Relaxed point defects in Bi7Ta3O18 (C2/m)

Each is one defect in a periodic cell, named by the atoms that it adds and removes. Nearby atoms may have rearranged, and its site needn't be the most stable one. Unless it was free, the lattice is the bulk crystal's, which may come from another functional.

Si in place of one O atom (Bi28O71SiTa12, charge +1, atomic moments summing to 0.7 μB), relaxed in r2SCAN:
112
Lattice="0.4301 -7.6121 -6.6462 0.4301 7.6121 -6.6462 16.145 -3.8061 0.0061" pbc="T T T"
O 10.911 -2.269 -12.904
Bi 2.413 -0.025 -12.326
O 4.509 -0.023 -12.258
Bi 12.238 -3.8 -12.049
O 8.546 -1.556 -11.493
O 3.056 -2.21 -11.186
Bi 5.344 -1.91 -11.062
O 12.994 -1.569 -10.919
Ta 14.948 -1.867 -10.703
Ta 14.892 -5.629 -10.448
Bi 8.75 -3.829 -10.298
O 14.526 -3.749 -10.176
O 11.136 -3.812 -10.051
O 6.537 -3.822 -9.989
O 16.761 -2.149 -9.977
O 6.023 0.05 -9.971
O 16.786 -5.469 -9.935
Bi 8.516 0.002 -9.896
O 10.706 0.004 -9.842
O 2.861 -0.006 -9.534
Ta 2.384 -1.901 -9.192
Ta 2.347 1.893 -9.214
O 4.432 -5.41 -8.978
O 4.432 -2.199 -8.979
O 4.404 2.197 -8.987
O 2.122 3.808 -8.864
O 2.13 -3.807 -8.788
Bi 11.45 1.965 -8.752
Bi 11.622 -5.667 -8.722
O 9.216 -5.394 -8.681
O 9.128 -2.238 -8.688
Bi 11.444 -1.966 -8.717
O 14.503 -1.342 -8.721
O 14.549 1.36 -8.703
O 9.113 2.239 -8.679
O 14.471 -5.929 -8.549
Si 13.661 0.018 -8.239
Bi 5.697 -3.805 -7.902
Bi 5.219 0.021 -7.928
Bi 5.778 3.809 -7.932
O 12.774 -3.7 -7.633
Bi 14.857 -3.738 -7.525
O 6.76 -6.055 -7.399
O 2.065 6.09 -7.357
O 2.1 -6.08 -7.322
O 2.096 -1.537 -7.325
O 6.733 -1.533 -7.337
O 2.079 1.525 -7.347
O 6.723 1.546 -7.329
Bi 14.741 -7.617 -7.151
O 12.662 -7.616 -7.126
O 9.093 -0.003 -7.062
O 9.072 -7.622 -7.032
Ta 8.56 -5.72 -6.733
Ta 8.543 -1.869 -6.724
Ta 8.549 1.867 -6.709
O 8.115 -3.799 -6.501
O 8.096 3.787 -6.488
O 10.547 -2.253 -6.405
O 10.533 2.24 -6.363
O 10.529 -5.358 -6.335
Bi 15.361 0.014 -6.293
O 4.188 -3.815 -6.163
Bi 2.128 -3.797 -6.064
Bi 2.393 3.791 -6.13
O 4.566 3.78 -5.971
O 14.823 -9.984 -5.869
O 14.789 -5.238 -5.87
O 14.84 -2.232 -5.732
Bi 1.986 0.013 -5.671
O 14.85 2.231 -5.737
O 4.081 0.022 -5.591
Bi 11.814 -3.813 -5.418
Bi 11.316 -7.622 -5.315
Bi 11.468 0.014 -5.342
O 8.174 -6.078 -4.87
O 8.228 -1.556 -4.84
O 8.185 1.534 -4.839
O 14.882 -7.609 -4.535
O 2.575 -5.426 -4.543
O 2.585 -2.188 -4.546
O 2.617 2.206 -4.534
Bi 4.846 -5.697 -4.428
Bi 4.875 -1.906 -4.416
Bi 4.927 1.906 -4.402
O 12.555 -6.05 -4.228
O 14.753 -0.002 -4.164
Ta 14.519 -5.74 -4.052
O 12.5 -1.649 -4.135
O 12.505 1.645 -4.139
Ta 14.502 -1.991 -3.818
Bi 8.327 -3.762 -3.639
O 14.094 -3.861 -3.528
O 6.075 -3.794 -3.47
O 16.342 -5.454 -3.356
O 10.709 -3.774 -3.424
O 5.695 -0.07 -3.312
O 16.345 -2.146 -3.247
Bi 8.228 -0.023 -3.185
O 10.465 -0.01 -3.115
O 2.436 0.007 -2.897
Ta 1.92 -1.891 -2.572
Ta 1.974 1.901 -2.529
O 3.978 -2.194 -2.34
Bi 11.375 -1.918 -2.135
O 8.66 -2.236 -2.023
O 13.953 -1.672 -1.922
Bi 4.84 -0.03 -1.283
O 12.354 -3.913 -0.98
Bi 14.439 -3.902 -0.858
O 6.272 -1.584 -0.661
Ta 8.141 -1.897 -0.085

Si in place of one O atom (Bi28O71SiTa12, charge +3, atomic moments summing to 0.7 μB), loosely relaxed in r2SCAN:
112
Lattice="0.4301 -7.6121 -6.6462 0.4301 7.6121 -6.6462 16.145 -3.8061 0.0061" pbc="T T T"
Bi 2.432 0.012 -12.422
O 4.542 0.002 -12.363
Bi 12.15 -3.798 -11.856
O 8.763 -1.609 -11.524
Bi 5.265 -1.933 -11.255
O 3.06 -2.175 -11.196
O 13.024 -1.555 -10.787
Ta 15.067 -1.91 -10.582
Ta 15.009 -5.671 -10.533
O 6.555 -3.966 -10.29
Bi 8.809 -3.74 -10.243
O 14.631 -3.78 -10.109
O 6.068 0.001 -10.113
Bi 8.322 -0.018 -10.104
O 0.727 -1.593 -9.95
O 0.761 1.627 -10.005
O 11.29 -3.595 -9.713
O 3.04 0.01 -9.361
Ta 2.426 -1.912 -9.216
O 10.586 -0.076 -9.174
Ta 2.451 1.927 -9.211
O 4.453 -5.422 -9.019
O 4.521 -2.177 -9.042
O 4.529 2.191 -9.03
O 2.197 -3.804 -8.84
O 2.241 3.825 -8.836
Bi 12.287 1.938 -8.682
O 8.297 2.306 -8.664
O 14.534 -6.002 -8.563
O 9.305 -5.339 -8.643
O 8.297 -2.339 -8.646
Bi 12.312 -1.965 -8.64
O 14.585 -1.634 -8.591
O 14.531 1.627 -8.645
Bi 11.704 -5.563 -8.518
Bi 5.701 -3.867 -8.119
Bi 5.697 3.875 -8.076
Bi 5.101 -0.006 -7.999
Si 10.028 -0.036 -7.659
Bi 15.071 -3.858 -7.484
O 12.96 -3.803 -7.451
O 8.376 -0.012 -7.462
O 12.865 3.712 -7.479
O 2.111 -6.073 -7.367
O 6.863 -6.03 -7.416
O 2.114 6.101 -7.374
O 2.099 -1.593 -7.333
O 2.093 1.606 -7.339
Bi 14.747 -7.635 -7.151
O 9.171 -7.605 -7.023
O 12.626 -7.629 -6.999
O 10.35 1.4 -6.956
O 10.335 -1.433 -6.874
Bi 14.747 -0.01 -6.948
Ta 8.663 -5.733 -6.786
Ta 8.202 -1.979 -6.704
O 6.334 -1.653 -6.699
O 6.352 1.656 -6.694
Ta 8.219 1.971 -6.715
O 10.698 -9.691 -6.385
O 10.682 -5.445 -6.357
O 8.268 3.833 -6.379
O 4.26 -3.829 -6.258
O 8.298 -3.827 -6.331
O 4.242 3.847 -6.264
Bi 2.113 3.773 -6.156
Bi 2.176 -3.764 -6.112
O 4.041 0.002 -5.858
O 14.885 -9.923 -5.785
O 14.944 -5.338 -5.808
O 14.918 -2.285 -5.767
O 14.896 2.307 -5.753
Bi 1.96 0.008 -5.708
Bi 11.313 -7.677 -5.313
Bi 12.009 -4.007 -5.107
Bi 11.613 0.028 -5
O 8.288 -6.03 -4.879
O 8.481 1.49 -4.858
O 8.445 -1.508 -4.839
Bi 4.964 -1.887 -4.663
Bi 4.926 1.922 -4.663
Bi 4.879 -5.668 -4.584
O 2.667 -5.413 -4.551
O 2.612 -2.199 -4.576
O 2.524 2.2 -4.584
O 14.932 -7.619 -4.297
O 12.619 -5.991 -4.28
O 12.552 -1.721 -4.173
O 14.777 -0.001 -4.224
O 12.586 1.758 -4.123
Ta 14.722 -5.739 -3.951
Ta 14.569 -1.925 -3.913
O 14.014 -3.85 -3.667
Bi 8.353 -3.881 -3.586
O 6.104 -3.666 -3.626
O 5.774 0.031 -3.508
O 0.315 -1.552 -3.322
Bi 8.31 0.002 -3.257
O 10.859 -4.011 -3.181
O 0.208 1.585 -3.223
O 10.546 -0.005 -3.045
O 2.567 0.017 -2.916
Ta 2.073 -1.873 -2.568
Ta 1.995 1.894 -2.592
O 4.058 -2.143 -2.342
O 8.849 -2.296 -1.995
Bi 11.341 -2 -1.914
O 13.968 -1.658 -1.928
Bi 4.923 0.036 -1.474
Bi 14.567 -3.787 -0.773
O 6.416 -1.53 -0.746
Ta 8.214 -1.868 -0.165

Fe in place of one Bi atom (Bi27FeO72Ta12, charge -1, atomic moments summing to 3.9 μB), loosely relaxed in r2SCAN:
112
Lattice="0.4301 -7.6121 -6.6462 0.4301 7.6121 -6.6462 16.145 -3.8061 0.0061" pbc="T T T"
Ta 8.897 -1.898 -13.248
O 10.803 -2.224 -12.686
Bi 2.483 -0.037 -12.359
O 4.591 0.003 -12.29
Bi 12.177 -3.801 -12.053
O 8.386 -1.528 -11.345
O 3.079 -2.185 -11.238
Bi 5.43 -1.845 -10.989
O 13.012 -1.617 -10.933
Ta 15.07 -1.905 -10.75
Ta 15.045 -5.708 -10.745
O 14.603 -3.806 -10.403
O 6.543 -3.843 -10.171
Bi 8.748 -3.829 -10.141
O 11.343 -3.8 -9.997
O 0.656 -1.714 -10.032
O 0.677 1.707 -10.036
O 10.865 -0.009 -9.877
Bi 8.59 -0.002 -9.77
O 6.059 -0.017 -9.746
O 2.81 -0.018 -9.626
Ta 2.449 -1.912 -9.207
Ta 2.47 1.873 -9.193
O 4.412 -2.247 -9.006
O 4.45 2.165 -8.957
Bi 12.062 -5.682 -8.887
O 4.397 -5.402 -8.91
O 2.1 -3.82 -8.928
Bi 12.112 -1.9 -8.91
Bi 12.107 1.9 -8.892
O 2.138 3.783 -8.878
O 14.407 -6.003 -8.762
O 14.422 -1.603 -8.765
O 14.397 1.603 -8.758
O 8.947 -5.329 -8.487
O 8.694 -2.257 -8.464
O 8.64 2.264 -8.465
Bi 5.676 -3.878 -7.968
Bi 5.698 3.877 -7.969
Fe 5.57 0.086 -7.805
O 12.92 -3.817 -7.739
Bi 15.023 -3.809 -7.616
O 2.065 -6.131 -7.415
O 2.062 -1.564 -7.382
O 2.04 1.514 -7.379
O 2.062 6.087 -7.39
Bi 14.828 -7.614 -7.254
O 6.61 -6.078 -7.194
Bi 14.842 -0.001 -7.23
O 12.757 -7.612 -7.148
O 12.769 -0.009 -7.144
O 6.439 -1.555 -6.862
O 9.018 -7.607 -6.842
O 8.899 0.004 -6.788
O 6.433 1.588 -6.806
Ta 8.452 -5.703 -6.596
Ta 8.408 -1.908 -6.601
Ta 8.419 1.919 -6.572
O 7.962 -3.818 -6.261
O 4.326 -3.819 -6.182
O 4.318 3.78 -6.183
O 7.987 3.829 -6.235
O 10.304 2.256 -6.055
O 14.888 -9.89 -5.976
O 10.357 -5.37 -6.039
O 14.897 -5.328 -5.968
Bi 2.253 -3.798 -5.989
O 14.855 -2.271 -5.981
O 10.258 -2.234 -5.961
O 4.3 0.005 -5.981
O 14.87 2.273 -5.975
Bi 2.24 3.782 -6.016
Bi 2.205 -0.024 -5.696
Bi 11.263 -7.605 -5.395
Bi 11.733 -3.802 -5.388
Bi 11.261 -0.008 -5.376
Bi 5.404 -1.811 -4.79
Bi 5.229 1.864 -4.761
O 7.955 -6.078 -4.697
O 2.68 -5.417 -4.55
O 2.615 -2.197 -4.569
O 7.805 -1.581 -4.614
O 7.933 1.6 -4.6
O 2.693 2.154 -4.596
O 14.856 -7.609 -4.517
O 14.853 -0.002 -4.524
Bi 4.989 -5.76 -4.355
O 12.571 -5.986 -4.285
O 12.554 -1.594 -4.277
O 12.557 1.602 -4.279
Ta 14.634 -5.701 -4.098
Ta 14.627 -1.909 -4.098
O 14.148 -3.802 -3.757
O 6.114 -3.762 -3.516
Bi 8.32 -3.798 -3.467
O 5.72 0.015 -3.402
O 0.238 1.677 -3.417
O 16.355 -5.5 -3.336
O 10.912 -3.813 -3.339
O 10.394 -0.009 -3.271
O 2.465 -0.018 -2.96
Bi 8.17 0.031 -3.027
Ta 2.061 -1.937 -2.594
Ta 2.049 1.902 -2.591
O 3.966 -2.219 -2.224
Bi 11.622 -1.917 -2.243
O 13.988 -1.609 -2.119
O 8.535 -2.299 -1.831
Bi 4.769 -0.008 -1.347
O 12.485 -3.799 -1.089
Bi 14.588 -3.803 -0.988
O 6.19 -1.542 -0.555

Fe in place of one Bi atom (Bi27FeO72Ta12, charge +1, atomic moments summing to 3.8 μB), loosely relaxed in r2SCAN:
112
Lattice="0.4301 -7.6121 -6.6462 0.4301 7.6121 -6.6462 16.145 -3.8061 0.0061" pbc="T T T"
O 10.819 -2.26 -12.768
Bi 2.512 0.075 -12.285
Bi 12.193 -3.816 -12.002
O 4.615 0.318 -12.041
O 8.49 -1.559 -11.37
O 3.165 -2.106 -11.257
Bi 5.476 -1.909 -11.142
O 12.971 -1.612 -10.919
Ta 14.972 -5.731 -10.697
Ta 14.964 -1.9 -10.731
Fe 4.993 1.648 -10.7
O 14.594 -3.812 -10.309
Bi 8.81 -3.704 -10.254
O 6.522 -3.758 -10.169
O 0.729 -1.695 -10.079
O 0.657 1.722 -10.062
O 11.236 -3.743 -9.983
O 6.088 0.41 -9.953
Bi 8.663 0.029 -9.785
O 10.857 -0.027 -9.772
O 2.854 0.048 -9.563
Ta 2.417 -1.86 -9.227
O 4.502 -2.166 -9.07
Ta 2.304 1.921 -9.108
O 4.503 -5.422 -9.024
O 2.212 -3.784 -8.877
Bi 12.034 1.89 -8.865
O 14.533 -5.996 -8.716
Bi 11.565 -5.609 -8.661
Bi 11.983 -1.898 -8.742
O 14.392 -1.618 -8.717
O 14.387 1.6 -8.706
O 4.276 2.113 -8.704
O 2.088 3.832 -8.723
O 9.249 -5.378 -8.636
O 8.933 -2.215 -8.641
O 8.85 2.238 -8.519
Bi 5.727 -3.75 -7.956
Bi 5.68 3.676 -7.988
Bi 5.226 -0.022 -7.796
Bi 14.946 -3.849 -7.662
O 12.842 -3.795 -7.631
O 6.815 -6.086 -7.355
O 2.056 -1.516 -7.38
O 2.228 -6.013 -7.342
O 1.871 1.488 -7.323
O 2.219 6.177 -7.314
O 12.663 -7.689 -7.161
Bi 14.762 -7.575 -7.246
Bi 14.815 -0.026 -7.218
O 6.657 -1.596 -7.118
O 12.729 0.013 -7.13
O 9.074 -7.661 -6.987
O 8.965 0.013 -6.963
O 6.484 1.611 -7.043
Ta 8.601 -5.726 -6.708
Ta 8.593 -1.916 -6.683
Ta 8.464 1.887 -6.591
O 10.649 -5.396 -6.465
O 8.156 -3.84 -6.418
O 10.555 -2.267 -6.431
O 4.201 -3.495 -6.337
O 7.996 3.797 -6.324
O 4.399 3.943 -6.179
Bi 2.184 -3.838 -6.084
O 10.303 2.242 -5.982
Bi 2.285 3.856 -6.013
O 14.806 -9.927 -5.924
O 14.823 -5.336 -5.91
O 14.847 -2.293 -5.913
O 14.889 2.288 -5.924
O 4.148 -0.105 -5.64
Bi 2.019 -0.016 -5.63
Bi 11.253 -7.677 -5.355
Bi 11.814 -3.787 -5.447
Bi 11.337 0.047 -5.316
O 8.52 -6.071 -4.797
O 8.364 -1.612 -4.758
O 7.853 1.476 -4.738
O 2.675 2.194 -4.589
O 2.614 -2.222 -4.543
Bi 4.843 -2.151 -4.515
O 14.881 -0.011 -4.455
O 14.84 -7.61 -4.435
O 2.773 -5.293 -4.442
O 12.604 1.592 -4.351
Bi 5.177 1.783 -4.412
O 12.561 -1.613 -4.257
O 12.55 -6.004 -4.234
Ta 14.624 -1.907 -4.064
Ta 14.59 -5.711 -4.049
O 5.504 -4.449 -3.838
O 14.162 -3.806 -3.67
Bi 8.403 -3.89 -3.506
O 10.578 -3.88 -3.466
O 0.235 -1.697 -3.309
O 0.257 1.701 -3.319
O 5.697 -0.05 -3.243
Bi 8.213 -0.086 -3.154
O 10.457 0.03 -3.148
O 2.439 0.007 -2.934
Ta 2.058 1.93 -2.599
Ta 2.002 -1.883 -2.516
O 3.986 -2.261 -2.374
Bi 11.659 -1.811 -2.173
O 13.947 -1.569 -2.09
O 8.375 -2.319 -1.921
Bi 4.867 0.03 -1.221
O 12.423 -3.807 -1.104
Bi 14.529 -3.847 -0.938
O 6.137 -1.538 -0.39
Ta 8.046 -1.914 -0.025

Fe in place of one Bi atom (Bi27FeO72Ta12, charge -2, atomic moments summing to 3.2 μB), relaxed in r2SCAN:
112
Lattice="0.4301 -7.6121 -6.6462 0.4301 7.6121 -6.6462 16.145 -3.8061 0.0061" pbc="T T T"
Ta 8.891 -1.898 -13.25
O 10.803 -2.227 -12.703
Bi 2.483 -0.026 -12.374
O 4.589 0.006 -12.315
Bi 12.168 -3.805 -12.038
O 8.395 -1.53 -11.343
O 3.081 -2.185 -11.239
Bi 5.43 -1.844 -10.997
O 13.008 -1.612 -10.926
Ta 15.045 -5.711 -10.732
Ta 15.063 -1.909 -10.74
O 14.591 -3.807 -10.391
O 6.533 -3.839 -10.18
Bi 8.752 -3.825 -10.142
O 11.312 -3.802 -9.985
O 0.657 -1.705 -10.021
O 0.673 1.699 -10.037
O 10.872 -0.01 -9.857
Bi 8.588 0 -9.765
O 6.073 -0.007 -9.748
O 2.82 -0.011 -9.633
Ta 2.454 -1.903 -9.211
Ta 2.466 1.881 -9.205
O 4.42 -2.234 -9
O 4.439 2.194 -8.968
Bi 12.059 -5.693 -8.868
O 4.396 -5.4 -8.895
O 2.113 -3.814 -8.933
Bi 12.108 -1.894 -8.888
Bi 12.099 1.889 -8.876
O 2.128 3.789 -8.897
O 14.407 -6.002 -8.751
O 14.425 -1.606 -8.755
O 14.399 1.604 -8.749
O 8.932 -5.335 -8.498
O 8.715 -2.258 -8.473
O 8.673 2.266 -8.473
Bi 5.684 -3.876 -7.967
Bi 5.697 3.871 -7.971
Fe 5.549 0.034 -7.82
O 12.914 -3.814 -7.695
Bi 15.019 -3.814 -7.599
O 2.055 -6.125 -7.423
O 2.057 -1.559 -7.386
O 2.04 1.521 -7.39
O 2.061 6.085 -7.396
O 12.747 -7.618 -7.158
Bi 14.834 -7.619 -7.238
O 6.605 -6.078 -7.177
O 12.764 -0.013 -7.154
Bi 14.85 -0.007 -7.217
O 9.008 -7.609 -6.852
O 6.449 -1.571 -6.884
O 8.898 0.002 -6.797
O 6.444 1.59 -6.839
Ta 8.454 -5.708 -6.6
Ta 8.421 -1.913 -6.609
Ta 8.418 1.916 -6.584
O 7.977 -3.82 -6.271
O 4.334 -3.825 -6.169
O 4.333 3.782 -6.17
O 7.998 3.826 -6.245
O 10.363 -5.371 -6.062
O 14.888 -9.886 -5.966
O 14.895 -5.332 -5.956
Bi 2.247 -3.79 -6.008
O 14.863 -2.265 -5.97
O 10.267 -2.237 -5.973
O 4.314 0.013 -6.043
O 10.301 2.248 -6.04
O 14.877 2.272 -5.961
Bi 2.241 3.789 -6.025
Bi 2.22 -0.012 -5.714
Bi 11.257 -7.61 -5.388
Bi 11.733 -3.808 -5.371
Bi 11.262 -0.003 -5.367
Bi 5.416 -1.826 -4.798
Bi 5.269 1.871 -4.796
O 7.969 -6.073 -4.696
O 2.67 -5.42 -4.566
O 2.61 -2.191 -4.579
O 7.809 -1.582 -4.631
O 7.907 1.6 -4.614
O 2.684 2.161 -4.598
O 14.856 -7.611 -4.501
O 14.852 -0.004 -4.503
Bi 4.981 -5.749 -4.37
O 12.567 -5.997 -4.281
O 12.553 -1.595 -4.271
O 12.56 1.595 -4.276
Ta 14.632 -5.705 -4.084
Ta 14.623 -1.912 -4.087
O 14.135 -3.804 -3.746
O 6.105 -3.756 -3.53
Bi 8.328 -3.8 -3.473
O 5.736 0.009 -3.406
O 0.233 1.673 -3.406
O 16.354 -5.487 -3.332
O 10.875 -3.822 -3.329
O 10.41 -0.007 -3.249
O 2.471 -0.014 -2.965
Bi 8.165 0.029 -3.032
Ta 2.063 -1.931 -2.605
Ta 2.053 1.907 -2.603
O 3.967 -2.221 -2.229
Bi 11.621 -1.907 -2.227
O 13.984 -1.613 -2.106
O 8.51 -2.293 -1.839
Bi 4.773 -0.005 -1.357
O 12.478 -3.802 -1.05
Bi 14.581 -3.807 -0.976
O 6.176 -1.546 -0.527

Fe in place of one Bi atom (Bi27FeO72Ta12, atomic moments summing to 4.8 μB), loosely relaxed in r2SCAN:
112
Lattice="0.4301 -7.6121 -6.6462 0.4301 7.6121 -6.6462 16.145 -3.8061 0.0061" pbc="T T T"
Ta 8.909 -1.893 -13.253
O 10.801 -2.221 -12.688
Bi 2.512 -0.036 -12.338
O 4.621 0.02 -12.205
Bi 12.2 -3.795 -12.085
O 8.357 -1.525 -11.372
O 3.081 -2.151 -11.228
Bi 5.442 -1.804 -10.906
O 13.009 -1.597 -10.93
Ta 15.039 -5.708 -10.75
Ta 15.058 -1.903 -10.765
O 14.596 -3.805 -10.404
O 6.527 -3.88 -10.158
Bi 8.765 -3.836 -10.153
O 0.672 1.719 -10.055
O 11.316 -3.811 -10.023
O 0.654 -1.719 -10.041
O 10.841 -0.009 -9.895
Bi 8.615 0.008 -9.773
O 2.801 -0.017 -9.58
O 5.981 -0.009 -9.575
Ta 2.432 -1.914 -9.198
Ta 2.426 1.878 -9.165
O 4.44 -5.403 -9.038
O 4.378 -2.274 -8.979
Bi 12.05 -5.676 -8.885
O 2.098 -3.837 -8.922
Bi 12.091 -1.912 -8.908
Bi 12.074 1.911 -8.861
O 4.397 2.188 -8.9
O 14.4 -5.995 -8.762
O 14.41 -1.617 -8.765
O 14.379 1.595 -8.752
O 2.123 3.794 -8.822
O 8.954 -5.353 -8.517
O 8.727 -2.265 -8.486
O 8.739 2.257 -8.528
Bi 5.682 -3.897 -7.929
Bi 5.684 3.887 -7.93
O 12.904 -3.812 -7.743
Fe 5.576 0.062 -7.656
Bi 15.005 -3.811 -7.617
O 2.158 -6.129 -7.407
O 2.01 -1.585 -7.378
O 1.918 1.497 -7.382
O 2.132 6.054 -7.35
Bi 14.831 -7.606 -7.255
O 12.757 -7.611 -7.154
O 6.603 -6.066 -7.244
Bi 14.828 -0.02 -7.236
O 12.757 -0.034 -7.135
O 6.462 -1.472 -6.955
O 9.001 -7.605 -6.866
O 8.964 -0.012 -6.859
O 6.554 1.48 -6.944
Ta 8.443 -5.696 -6.596
Ta 8.461 -1.908 -6.621
Ta 8.496 1.921 -6.602
O 7.929 -3.808 -6.319
O 8.023 3.806 -6.28
O 4.326 -3.911 -6.158
O 10.426 2.25 -6.232
O 4.269 0.039 -6.129
O 4.308 3.821 -6.141
Bi 2.229 3.894 -6.075
O 14.878 -9.893 -5.981
O 10.334 -5.354 -6.044
O 14.891 -5.321 -5.953
Bi 2.249 -3.838 -5.997
O 10.253 -2.251 -5.951
O 14.838 -2.276 -5.972
O 14.873 2.268 -5.973
Bi 2.174 -0.037 -5.765
Bi 11.268 -7.599 -5.401
Bi 11.75 -3.828 -5.376
Bi 11.282 0.002 -5.383
O 7.928 -6.082 -4.724
Bi 5.477 -1.816 -4.702
O 7.773 -1.551 -4.671
O 8.173 1.585 -4.654
O 2.589 -2.229 -4.56
Bi 4.996 1.972 -4.561
O 2.682 2.159 -4.609
O 14.852 -7.605 -4.51
O 2.677 -5.425 -4.519
O 14.852 -0.007 -4.507
O 12.561 -5.976 -4.289
Bi 4.958 -5.742 -4.282
O 12.554 -1.602 -4.276
O 12.553 1.602 -4.285
Ta 14.625 -5.705 -4.089
Ta 14.603 -1.908 -4.099
O 14.135 -3.803 -3.741
Bi 8.359 -3.791 -3.458
O 6.117 -3.686 -3.479
O 5.676 0.01 -3.385
O 0.231 1.654 -3.397
O 16.344 -5.494 -3.295
O 10.902 -3.817 -3.337
O 10.42 -0.033 -3.236
O 2.464 -0.027 -2.954
Bi 8.218 0.072 -3.034
Ta 2.064 -1.937 -2.62
Ta 2.007 1.893 -2.604
O 3.99 -2.222 -2.253
Bi 11.61 -1.903 -2.233
O 13.982 -1.606 -2.116
O 8.552 -2.283 -1.848
Bi 4.763 -0.034 -1.31
O 12.48 -3.816 -1.077
Bi 14.579 -3.818 -0.993
O 6.185 -1.568 -0.579

Fe in place of one Bi atom (Bi27FeO72Ta12, charge -3, atomic moments summing to 3.8 μB), loosely relaxed in r2SCAN:
112
Lattice="0.4301 -7.6121 -6.6462 0.4301 7.6121 -6.6462 16.145 -3.8061 0.0061" pbc="T T T"
O 10.899 -2.27 -12.933
Bi 2.539 0.088 -12.248
O 4.63 0.189 -12.093
Bi 12.204 -3.822 -12.034
O 8.642 -1.579 -11.402
O 3.116 -2.117 -11.217
Bi 5.452 -1.776 -11.08
O 13.003 -1.585 -10.931
Fe 5.159 1.738 -10.766
Ta 14.961 -5.734 -10.654
Ta 14.992 -1.899 -10.682
O 14.573 -3.814 -10.307
Bi 8.799 -3.741 -10.267
O 6.524 -3.788 -10.089
O 11.17 -3.783 -10.005
O 0.704 -1.658 -10.026
O 16.755 -2.13 -9.893
O 6.161 0.032 -9.905
Bi 8.678 0.002 -9.79
O 10.92 0 -9.776
O 2.87 0.038 -9.551
Ta 2.401 -1.872 -9.215
Ta 2.376 1.925 -9.16
O 4.449 -5.399 -9.019
O 4.464 -2.185 -9.03
O 2.165 -3.778 -8.853
Bi 12.011 1.858 -8.81
O 4.345 2.12 -8.761
O 14.516 -5.98 -8.687
Bi 12.019 -1.86 -8.744
O 14.352 -1.624 -8.685
O 14.373 1.639 -8.677
O 2.166 3.836 -8.748
Bi 11.543 -5.622 -8.634
O 9.234 -5.398 -8.629
O 8.882 -2.238 -8.641
O 8.842 2.23 -8.593
Bi 5.715 -3.767 -7.966
Bi 5.663 3.703 -8.009
Bi 5.244 -0.02 -7.847
O 12.859 -3.791 -7.559
Bi 14.954 -3.844 -7.624
O 2.058 -1.473 -7.373
O 12.597 -7.732 -7.267
O 6.776 -6.072 -7.331
O 2.209 -6.01 -7.315
O 12.59 0.069 -7.308
O 1.956 1.541 -7.319
O 2.226 6.138 -7.306
Bi 14.782 -7.598 -7.224
Bi 14.805 0.006 -7.163
O 6.617 -1.632 -7.085
O 6.561 1.572 -7.076
O 9.07 -7.653 -7.021
O 8.965 -0.011 -7.032
Ta 8.564 -5.743 -6.709
Ta 8.57 -1.915 -6.705
Ta 8.509 1.897 -6.662
O 10.623 -5.398 -6.438
O 8.15 -3.848 -6.425
O 10.515 -2.279 -6.385
O 4.159 -3.587 -6.291
O 4.305 3.833 -6.258
O 8.061 3.792 -6.338
O 10.43 2.24 -6.236
Bi 2.219 3.897 -6.082
Bi 2.109 -3.861 -6.048
O 14.924 -9.913 -5.866
O 14.927 -5.315 -5.865
O 14.945 -2.316 -5.866
O 14.937 2.268 -5.89
Bi 1.98 0.049 -5.688
O 4.067 0.035 -5.626
Bi 11.282 -7.654 -5.36
Bi 11.78 -3.788 -5.387
Bi 11.321 0.035 -5.357
O 8.43 -6.095 -4.822
O 8.284 -1.591 -4.787
O 8.125 1.486 -4.78
Bi 4.854 -2.21 -4.558
O 2.562 -5.342 -4.488
O 2.588 -2.258 -4.512
O 2.596 2.236 -4.547
O 14.915 -7.612 -4.358
O 14.936 -0.011 -4.359
O 12.627 1.555 -4.399
Bi 4.983 1.851 -4.43
O 12.599 -6.063 -4.287
O 12.592 -1.573 -4.321
Ta 14.587 -5.714 -4.028
Ta 14.589 -1.908 -4.047
O 5.589 -4.163 -3.769
O 14.126 -3.81 -3.654
Bi 8.336 -3.875 -3.569
O 10.509 -3.897 -3.541
O 5.743 0.074 -3.267
O 0.226 -1.668 -3.247
Bi 8.201 -0.059 -3.193
O 0.212 1.663 -3.243
O 10.474 0.017 -3.148
O 2.441 0.022 -2.899
Ta 1.998 1.934 -2.571
Ta 2.009 -1.871 -2.53
O 4.032 -2.196 -2.36
Bi 11.608 -1.803 -2.115
O 13.912 -1.601 -2.065
O 8.377 -2.322 -1.96
Bi 4.856 0.004 -1.264
Bi 14.536 -3.852 -0.901
O 12.435 -3.795 -0.911
O 6.187 -1.504 -0.405
Ta 8.089 -1.914 -0.065
